Relaxed structures: P63/mmc K3P(0001) on Pm-3m BaSnO3(100)

3 cells of K3P(0001) on 5 of BaSnO3(100), with [11-20] along [011]; the film is strained by +3.4% and −0.5% in the plane and −0.1% along its normal. The learned potential PET-MAD placed the film on the substrate, for up to three pairs of terminations. DFT then relaxed up to 6 Å on each side of the interface, with the rest of the substrate held and the rest of the film rigid, and the same atoms of each slab alone.

The interface (25 Ba, 45 K, 75 O, 15 P and 25 Sn atoms), relaxed in r2SCAN+rVV10:
185
Lattice="4.1233 4.1233 0 -12.3698 8.2465 0 0 0 57.6" pbc="T T F"
O -2.065 2.06 7.238
O 2.059 2.06 7.238
O -6.188 6.183 7.238
O -2.065 6.183 7.238
O -6.188 10.307 7.238
Ba -4.122 4.122 7.362
Ba 0.001 4.122 7.362
Ba -12.368 8.245 7.362
Ba -8.245 8.245 7.362
Ba -4.122 8.245 7.362
Sn -2.063 2.059 9.277
O 0 2.06 9.298
Sn 2.061 2.059 9.277
O -2.061 4.122 9.299
O 2.062 4.122 9.299
O -8.246 6.183 9.298
Sn -6.186 6.183 9.277
O -4.123 6.183 9.298
Sn -2.063 6.183 9.277
O 0 6.183 9.298
O -10.308 8.245 9.299
O -6.184 8.245 9.299
O -2.061 8.245 9.299
O -8.247 10.306 9.298
Sn -6.186 10.306 9.277
O -2.063 2.062 11.348
O 2.061 2.062 11.348
O -6.186 6.185 11.348
O -2.063 6.185 11.348
O -6.186 10.309 11.348
Ba -4.126 4.12 11.377
Ba -0.003 4.12 11.377
Ba 4.121 4.12 11.377
Ba -8.249 8.244 11.377
Ba -4.126 8.244 11.377
Sn -2.062 2.062 13.411
O 0 2.062 13.411
Sn 2.062 2.062 13.411
O -6.185 4.123 13.411
O -2.062 4.123 13.411
O 2.062 4.123 13.411
O -8.247 6.185 13.411
Sn -6.185 6.185 13.411
O -4.123 6.185 13.411
Sn -2.062 6.185 13.411
O 0 6.185 13.411
O -10.308 8.246 13.411
O -6.185 8.246 13.411
O -8.246 10.308 13.411
Sn -6.185 10.308 13.411
Ba 0 0 15.473
O -2.062 2.062 15.473
O 2.062 2.062 15.473
Ba -4.123 4.123 15.473
Ba 0 4.123 15.473
O -6.185 6.185 15.473
O -2.062 6.185 15.473
Ba -8.246 8.246 15.473
Ba -4.123 8.246 15.473
O -6.185 10.308 15.473
Sn -2.062 2.062 17.534
O 0 2.062 17.534
Sn 2.062 2.062 17.534
O -6.185 4.123 17.534
O -2.062 4.123 17.534
O 2.062 4.123 17.534
O -8.247 6.185 17.534
Sn -6.185 6.185 17.534
O -4.123 6.185 17.534
Sn -2.062 6.185 17.534
O 0 6.185 17.534
O -10.308 8.246 17.534
O -6.185 8.246 17.534
O -8.246 10.308 17.534
Sn -6.185 10.308 17.534
Ba 0 0 19.596
O -2.062 2.062 19.596
O 2.062 2.062 19.596
Ba -4.123 4.123 19.596
Ba 0 4.123 19.596
O -6.185 6.185 19.596
O -2.062 6.185 19.596
Ba -8.246 8.246 19.596
Ba -4.123 8.246 19.596
O -6.185 10.308 19.596
Sn -2.067 2.065 21.615
O -2.058 4.124 21.644
O -8.244 6.192 21.641
O -0.003 6.179 21.642
O -6.189 8.245 21.645
Sn -6.178 10.304 21.616
O 0.005 2.062 21.656
Sn 2.063 2.063 21.682
O 2.065 4.119 21.651
Sn -6.19 6.188 21.689
O -4.125 6.182 21.683
Sn -2.06 6.18 21.689
O -2.064 8.246 21.683
O -10.308 8.252 21.657
O -8.248 10.309 21.656
O -2.057 2.044 23.625
O -6.188 10.321 23.629
Ba 0.005 0.004 23.704
Ba -0.01 4.128 23.693
Ba -4.173 4.165 23.746
Ba -8.236 8.245 23.693
O 2.066 2.069 23.797
O -6.215 6.212 23.783
O -2.037 6.154 23.78
Ba -4.078 8.195 23.755
Sn -2.063 2.051 25.594
Sn -6.177 10.317 25.598
O -2.072 8.238 25.747
O -0.042 2.036 25.771
O -2.063 4.061 25.752
O 2.074 4.17 25.791
O -8.297 6.199 25.772
O -4.13 6.179 25.752
O 0.049 6.16 25.77
O -10.293 8.213 25.79
O -6.193 8.302 25.775
O -8.192 10.339 25.774
Sn 2.067 2.079 25.942
Sn -6.205 6.19 25.951
Sn -2.052 6.164 25.951
K -4.146 4.128 27.405
K -8.237 8.321 27.436
K -0.022 4.039 27.457
K -12.296 8.237 27.543
K -4.134 8.225 27.473
P 2.057 2.169 28.764
P -1.87 5.957 28.814
P -6.415 6.299 28.811
K 1.845 5.333 30.017
K -4.419 4.301 30.262
K -3.948 7.729 30.37
K -8.984 8.172 30.399
K -1.347 4.815 31.909
K -6.845 6.189 31.909
K -8.219 11.687 31.909
P -2.229 1.576 33.598
K 0.96 2.509 33.597
K -4.538 3.883 33.597
P -3.603 7.073 33.598
P -9.101 8.448 33.598
K -5.913 9.381 33.597
K -1.348 4.815 35.286
K -6.846 6.189 35.286
K -8.22 11.687 35.286
K -2.27 1.614 36.888
K -3.645 7.112 36.888
K -9.142 8.486 36.888
K 0.92 2.547 38.575
K -4.578 3.921 38.575
P -1.388 4.856 38.575
P -6.885 6.231 38.575
K -5.952 9.419 38.575
P -8.26 11.729 38.575
K -2.271 1.614 40.264
K -3.646 7.112 40.264
K -9.143 8.486 40.264
K -1.347 4.815 41.866
K -6.845 6.189 41.866
K -8.219 11.687 41.866
P -2.229 1.576 43.555
K 0.96 2.509 43.554
K -4.538 3.883 43.554
P -3.603 7.073 43.555
P -9.101 8.448 43.555
K -5.913 9.381 43.554
K -1.348 4.815 45.243
K -6.846 6.189 45.243
K -8.22 11.687 45.243
K -2.28 1.632 46.845
K -3.655 7.129 46.845
K -9.153 8.504 46.845
K 0.901 2.584 48.565
K -4.597 3.958 48.565
P -1.423 4.902 48.563
P -6.921 6.276 48.563
K -5.971 9.456 48.565
P -8.295 11.774 48.563
K -2.24 1.598 50.317
K -3.615 7.096 50.317
K -9.112 8.47 50.317

The strained slab of P63/mmc K3P(0001) alone (45 K and 15 P atoms), relaxed in r2SCAN+rVV10:
60
Lattice="4.1233 4.1233 0 -12.3698 8.2465 0 0 0 38.4" pbc="T T F"
K -9.416 7.833 7.433
K -2.19 1.826 7.541
K -3.297 7.145 7.474
K 1.075 2.617 9.056
P -1.343 4.91 9.239
P -7.152 5.988 9.28
K -6.225 9.143 9.307
P -8.179 11.843 9.281
K -4.532 3.989 9.439
K -2.168 1.561 10.974
K -3.643 7.158 10.971
K -9.317 8.38 10.952
K -1.361 4.761 12.56
K -6.859 6.135 12.56
K -8.233 11.633 12.56
P -2.243 1.522 14.249
K 0.946 2.455 14.248
K -4.552 3.829 14.248
P -3.617 7.019 14.249
P -9.115 8.394 14.249
K -5.926 9.327 14.248
K -1.362 4.761 15.936
K -6.86 6.135 15.936
K -8.234 11.633 15.936
K -2.284 1.56 17.538
K -3.658 7.058 17.538
K -9.156 8.432 17.538
K 0.906 2.493 19.225
K -4.592 3.867 19.225
P -1.401 4.803 19.226
P -6.899 6.177 19.226
K -5.966 9.365 19.225
P -8.274 11.675 19.226
K -2.285 1.56 20.915
K -3.66 7.058 20.915
K -9.157 8.432 20.915
K -1.361 4.761 22.517
K -6.859 6.135 22.517
K -8.233 11.633 22.517
P -2.243 1.522 24.206
K 0.946 2.455 24.205
K -4.552 3.829 24.205
P -3.617 7.019 24.206
P -9.115 8.394 24.206
K -5.926 9.327 24.205
K -1.362 4.761 25.893
K -6.86 6.135 25.893
K -8.234 11.633 25.893
K -2.294 1.578 27.496
K -3.669 7.075 27.496
K -9.166 8.45 27.496
K 0.887 2.53 29.216
K -4.61 3.905 29.216
P -1.437 4.848 29.214
P -6.934 6.222 29.214
K -5.985 9.402 29.216
P -8.309 11.72 29.214
K -2.254 1.544 30.967
K -3.628 7.042 30.967
K -9.126 8.416 30.967

The interface (25 Ba, 45 K, 75 O, 15 P and 25 Sn atoms), relaxed in r2SCAN+rVV10:
185
Lattice="4.1233 4.1233 0 -12.3698 8.2465 0 0 0 57.6" pbc="T T F"
Sn -2.063 2.06 6.677
O -0.001 2.059 6.658
Sn 2.06 2.06 6.677
O -6.182 4.121 6.658
O -2.059 4.122 6.658
O 2.064 4.122 6.658
O -8.248 6.182 6.658
Sn -6.187 6.184 6.677
O -4.124 6.182 6.658
Sn -2.063 6.184 6.677
O -0.001 6.182 6.658
O -10.306 8.245 6.658
O -6.182 8.245 6.658
O -8.248 10.306 6.658
Sn -6.187 10.307 6.677
Ba -4.125 4.12 8.649
Ba -0.002 4.12 8.649
Ba 4.122 4.12 8.649
Ba -8.248 8.243 8.649
Ba -4.125 8.243 8.649
O -2.062 2.061 8.703
O 2.062 2.061 8.703
O -6.185 6.184 8.703
O -2.062 6.184 8.703
O -6.185 10.307 8.703
Sn -2.061 2.06 10.765
O 0.001 2.061 10.759
O -6.183 4.122 10.76
O -2.059 4.122 10.76
O 2.064 4.122 10.76
O -8.246 6.184 10.759
Sn -6.184 6.183 10.765
O -4.123 6.185 10.759
Sn -2.061 6.183 10.765
O 0.001 6.184 10.759
O -10.306 8.245 10.76
O -6.183 8.245 10.76
Sn -10.307 10.306 10.765
O -8.246 10.308 10.759
Sn -6.184 10.306 10.765
Ba 0 0 12.819
O -2.062 2.062 12.819
O 2.062 2.062 12.819
Ba -4.123 4.123 12.819
Ba 0 4.123 12.819
O -6.185 6.185 12.819
O -2.062 6.185 12.819
Ba -8.246 8.246 12.819
Ba -4.123 8.246 12.819
O -6.185 10.308 12.819
Sn -2.062 2.062 14.881
O 0 2.062 14.881
Sn 2.062 2.062 14.881
O -6.185 4.123 14.881
O -2.062 4.123 14.881
O 2.062 4.123 14.881
O -8.247 6.185 14.881
Sn -6.185 6.185 14.881
O -4.123 6.185 14.881
Sn -2.062 6.185 14.881
O 0 6.185 14.881
O -10.308 8.246 14.881
O -6.185 8.246 14.881
O -8.246 10.308 14.881
Sn -6.185 10.308 14.881
Ba 0 0 16.942
O -2.062 2.062 16.942
O 2.062 2.062 16.942
Ba -4.123 4.123 16.942
Ba 0 4.123 16.942
O -6.185 6.185 16.942
O -2.062 6.185 16.942
Ba -8.246 8.246 16.942
Ba -4.123 8.246 16.942
O -6.185 10.308 16.942
Sn -2.062 2.062 19.004
O 0 2.062 19.004
Sn 2.062 2.062 19.004
O -6.185 4.123 19.004
O -2.062 4.123 19.004
O 2.062 4.123 19.004
O -8.247 6.185 19.004
Sn -6.185 6.185 19.004
O -4.123 6.185 19.004
Sn -2.062 6.185 19.004
O 0 6.185 19.004
O -10.308 8.246 19.004
O -6.185 8.246 19.004
O -8.246 10.308 19.004
Sn -6.185 10.308 19.004
Ba -4.123 4.141 21.018
Ba 0.01 4.126 21.015
Ba -8.247 8.233 21.045
Ba -4.133 8.25 21.039
Ba -8.239 12.357 21.027
O -2.047 2.062 21.053
O -6.18 6.186 21.084
O -2.078 6.207 21.06
O -10.293 10.29 21.067
O -6.194 10.3 21.083
Sn -2.046 2.082 23.103
O 0.01 2.062 23.089
O -6.167 4.13 23.128
O 2.072 4.123 23.109
O -2.041 4.152 23.077
O -8.263 6.164 23.14
Sn -2.025 6.206 23.115
O 0.023 6.206 23.064
O -6.192 8.227 23.148
Sn -10.311 10.292 23.128
Sn -6.204 6.181 23.169
O -4.112 6.194 23.17
O -10.332 8.226 23.164
O -8.257 10.292 23.153
Sn -6.198 10.28 23.169
Ba 4.041 4.133 25.026
Ba -4.019 4.196 25.002
Ba 0.049 4.16 25.002
O -2.05 2.114 25.125
Ba -8.322 8.201 25.11
Ba -4.091 8.152 25.07
O 2.023 2.086 25.174
O -6.227 6.148 25.228
O -1.963 6.185 25.165
O -6.198 10.259 25.222
K -1.095 6.489 27.606
K 1.506 2.038 27.656
K -6.12 9.709 27.718
K -6.638 5.875 28.162
K -1.802 3.755 29.19
P -3.748 6.554 29.215
P -8.999 8.182 29.181
P 1.39 4.83 29.31
K -8.237 11.307 29.8
K -4.935 3.366 30.845
K -5.916 8.495 30.84
K 0.804 2.02 30.957
K 1.737 5.07 32.496
K -3.761 6.444 32.496
K -9.259 7.819 32.496
P 0.855 1.831 34.185
P -4.643 3.205 34.185
K -1.454 4.138 34.184
K -6.952 5.512 34.184
P -6.017 8.703 34.185
K -8.326 11.01 34.184
K 1.736 5.07 35.873
K -3.762 6.444 35.873
K -9.26 7.819 35.873
K 0.814 1.869 37.475
K -4.684 3.243 37.475
K -6.058 8.741 37.475
K -1.494 4.176 39.162
P 1.696 5.112 39.162
K -6.992 5.551 39.162
P -3.801 6.486 39.162
P -9.299 7.86 39.162
K -8.366 11.048 39.162
K 0.813 1.869 40.851
K -4.685 3.243 40.851
K -6.059 8.741 40.851
K 1.737 5.07 42.453
K -3.761 6.444 42.453
K -9.259 7.819 42.453
P 0.855 1.831 44.142
P -4.643 3.205 44.142
K -1.454 4.138 44.141
K -6.952 5.512 44.141
P -6.017 8.703 44.142
K -8.326 11.01 44.141
K 1.736 5.07 45.83
K -3.762 6.444 45.83
K -9.26 7.819 45.83
K 0.803 1.887 47.432
K -4.694 3.261 47.432
K -6.069 8.759 47.432
K -1.513 4.213 49.152
P 1.661 5.157 49.15
K -7.01 5.588 49.152
P -3.837 6.531 49.15
P -9.334 7.905 49.15
K -8.385 11.086 49.152
K 0.844 1.853 50.904
K -4.654 3.228 50.904
K -6.028 8.725 50.904
